Relaxed structures from a DFT study of one In atom on free-standing monolayer 1H-MoSe2 with one Mo vacancy

They can include metastable forms and reference structures, such as a clean host or a free molecule. Learned potentials proposed many of the starting structures, and made any amorphous part.

A slab (InMo26Se54, net moment 1 μB), relaxed in r2SCAN+rVV10:
81
Lattice="14.8664 8.5831 0 -14.8664 8.5831 0 0 0 17" pbc="T T F"
Se -3.329 1.92 5.666
Se -0.072 1.964 5.659
Se 4.937 4.737 5.694
Se -8.25 4.769 5.717
Se -4.959 4.788 5.69
Se -1.67 4.832 5.66
Se 1.633 4.773 5.678
Se -9.881 7.611 5.741
Se -6.6 7.643 5.714
Se 3.295 7.628 5.695
Se 6.597 7.613 5.687
Se 9.889 7.622 5.674
Se -3.304 7.665 5.693
Se -0.001 7.658 5.693
Se 13.245 7.696 5.747
Se -11.621 10.424 5.748
Se -8.275 10.481 5.714
Se -4.953 10.513 5.707
Se -1.638 10.526 5.718
Se 1.652 10.506 5.72
Se 4.957 10.482 5.703
Se 8.246 10.488 5.691
Se -6.615 13.345 5.698
Se -3.288 13.385 5.707
Se 0.03 13.404 5.779
Se 3.316 13.351 5.772
Se 1.595 16.241 5.968
Mo -4.966 2.872 7.339
Mo -1.696 2.93 7.305
Mo -0.009 5.743 7.338
Mo 3.293 5.714 7.344
Mo 6.591 5.709 7.349
Mo -3.309 5.755 7.347
Mo 8.247 8.574 7.345
Mo 11.513 8.6 7.334
Mo 1.585 2.889 7.355
Mo -9.864 5.719 7.405
Mo -6.591 5.728 7.366
Mo 9.902 5.733 7.354
Mo -11.511 8.497 7.426
Mo -8.237 8.587 7.389
Mo -4.946 8.604 7.364
Mo -1.652 8.603 7.359
Mo 1.649 8.587 7.363
Mo 4.957 8.567 7.353
Mo -9.934 11.425 7.368
Mo -6.617 11.448 7.364
Mo 3.321 11.404 7.386
Mo 6.611 11.435 7.364
Mo -3.303 11.47 7.368
Mo 0.012 11.452 7.396
Mo -1.665 14.332 7.392
Mo 1.702 14.265 7.488
Se -0.043 1.866 8.891
Se 13.256 7.718 8.941
Se -3.304 1.923 8.983
Se 3.244 1.893 9.014
Se -8.208 4.748 9.037
Se -4.939 4.771 9.011
Se -1.657 4.793 9.002
Se 1.629 4.786 9.004
Se 4.936 4.757 9.01
Se 8.247 4.775 9.011
Se -6.575 7.635 9.031
Se -3.298 7.647 9.019
Se -0.005 7.634 9.012
Se 3.302 7.613 9.009
Se 6.605 7.612 9.008
Se 9.902 7.635 9.014
Se 4.982 10.449 9.028
Se -8.268 10.504 9.033
Se -4.957 10.511 9.023
Se -1.662 10.496 9.029
Se 1.657 10.468 9.045
Se 8.269 10.48 9.007
Se -3.326 13.38 9.03
Se -9.838 7.612 9.082
Se 3.403 13.273 9.07
Se -0.04 13.35 9.077
Se 1.721 16.166 9.183
In 1.864 14.4 11.341

A slab (InMo26Se54, net moment 1 μB), relaxed in r2SCAN+rVV10:
81
Lattice="14.8664 8.5831 0 -14.8664 8.5831 0 0 0 17" pbc="T T F"
Se -3.348 13.301 5.749
Se -8.25 4.766 5.785
Se -4.938 4.755 5.802
Se 4.94 4.761 5.803
Se 8.239 4.755 5.777
Se -9.94 7.631 5.789
Se -6.62 7.618 5.787
Se -3.31 7.627 5.795
Se 0 7.629 5.806
Se 3.307 7.635 5.787
Se 6.611 7.624 5.78
Se 9.913 7.615 5.771
Se -8.294 10.486 5.798
Se -4.982 10.472 5.775
Se -1.662 10.474 5.778
Se 1.66 10.48 5.778
Se 4.975 10.488 5.774
Se 8.298 10.494 5.79
Se 0.001 13.324 5.757
Se 3.325 13.333 5.759
Se -1.67 16.122 5.769
Se 1.594 16.195 5.836
Se -3.213 1.894 5.854
Se 3.24 1.915 5.857
Se -1.64 4.782 5.853
Se 1.646 4.773 5.858
Se 0.004 1.786 6.158
Mo -6.603 5.712 7.448
Mo 6.605 5.717 7.444
Mo -8.271 8.572 7.447
Mo -4.972 8.581 7.444
Mo 4.965 8.591 7.438
Mo 8.266 8.578 7.436
Mo -6.621 11.434 7.44
Mo -3.328 11.42 7.433
Mo -0.002 11.43 7.429
Mo 3.319 11.437 7.432
Mo 6.623 11.438 7.438
Mo -1.692 14.221 7.4
Mo 1.672 14.245 7.421
Mo -4.966 14.287 7.428
Mo 4.951 14.298 7.439
Mo -4.927 2.855 7.469
Mo 4.941 2.862 7.478
Mo -3.321 5.745 7.473
Mo 0.001 5.763 7.506
Mo 3.322 5.758 7.47
Mo 11.551 8.531 7.453
Mo -11.558 8.585 7.476
Mo -1.658 8.589 7.452
Mo 1.659 8.593 7.45
Mo -1.612 2.938 7.565
Mo 1.669 2.935 7.589
Se -1.621 16.186 8.98
Se 1.591 16.209 9.011
Se -4.962 4.763 9.124
Se 4.968 4.781 9.123
Se -9.911 7.607 9.112
Se -6.618 7.621 9.104
Se 6.614 7.631 9.095
Se 9.894 7.599 9.097
Se -3.321 7.658 9.116
Se 0.001 7.681 9.131
Se 3.322 7.668 9.115
Se 11.586 10.445 9.135
Se -8.259 10.479 9.109
Se -4.974 10.483 9.101
Se -1.66 10.497 9.097
Se 1.658 10.502 9.096
Se 4.97 10.493 9.095
Se 8.27 10.482 9.102
Se -6.612 13.342 9.096
Se -3.327 13.324 9.093
Se -0.009 13.338 9.074
Se 3.312 13.337 9.102
Se 6.607 13.342 9.097
Se -1.677 4.867 9.175
Se 1.689 4.879 9.179
Se -11.544 10.473 9.169
Se 0.016 2.232 9.419
In -0.029 0.071 11.251

A slab (InMo26Se54, net moment 1 μB), relaxed in r2SCAN+rVV10:
81
Lattice="14.8664 8.5831 0 -14.8664 8.5831 0 0 0 17" pbc="T T F"
Se -0.001 2.096 6.808
Se -4.948 4.766 6.839
Se -1.668 4.847 6.821
Se 1.665 4.848 6.821
Se 4.946 4.767 6.838
Se 8.23 4.752 6.842
Se 13.052 7.536 6.809
Se -9.835 7.602 6.82
Se -6.588 7.618 6.836
Se 6.586 7.619 6.836
Se 9.834 7.602 6.822
Se -3.306 7.651 6.837
Se -0.001 7.663 6.843
Se 3.304 7.651 6.837
Se -8.265 10.483 6.838
Se -4.974 10.477 6.837
Se -1.656 10.499 6.838
Se 1.654 10.499 6.839
Se 4.972 10.477 6.837
Se 8.263 10.483 6.839
Se -3.366 13.299 6.821
Se 3.365 13.299 6.82
Se 6.635 13.334 6.842
Se 1.814 16.117 6.805
Se -3.293 1.899 6.866
Se 3.292 1.901 6.863
Se -0.002 13.366 6.865
In 0 0 8.5
Mo 4.959 2.863 8.5
Mo -1.682 2.997 8.501
Mo 1.681 2.997 8.5
Mo -9.877 5.702 8.5
Mo -6.589 5.716 8.5
Mo 6.588 5.717 8.5
Mo 9.875 5.701 8.501
Mo -3.31 5.755 8.5
Mo -0.001 5.762 8.5
Mo 3.308 5.756 8.5
Mo -11.432 8.54 8.498
Mo 11.43 8.54 8.503
Mo -8.228 8.57 8.5
Mo -4.957 8.582 8.5
Mo -1.659 8.602 8.5
Mo 1.656 8.602 8.5
Mo 4.954 8.582 8.501
Mo 8.226 8.57 8.501
Mo -6.622 11.43 8.5
Mo -3.331 11.423 8.501
Mo -0.001 11.44 8.501
Mo 3.329 11.423 8.5
Mo 6.62 11.429 8.501
Mo 9.906 11.445 8.501
Mo -1.757 14.213 8.501
Mo 1.755 14.213 8.499
Se -3.292 1.901 10.137
Se 3.292 1.9 10.135
Se 0 13.367 10.136
Se -0.001 2.097 10.193
Se -8.232 4.751 10.158
Se -4.948 4.767 10.162
Se -1.668 4.848 10.18
Se 1.666 4.848 10.179
Se 4.946 4.767 10.162
Se 8.229 4.751 10.159
Se -13.053 7.535 10.191
Se 13.051 7.536 10.195
Se -9.836 7.602 10.178
Se -6.589 7.619 10.164
Se 6.586 7.619 10.164
Se 9.833 7.602 10.181
Se -3.306 7.651 10.163
Se -0.001 7.663 10.158
Se 3.304 7.651 10.164
Se -8.265 10.483 10.162
Se -4.975 10.478 10.164
Se -1.656 10.499 10.162
Se 1.654 10.499 10.162
Se 4.972 10.478 10.164
Se 8.263 10.482 10.163
Se -3.366 13.299 10.181
Se 3.364 13.3 10.18
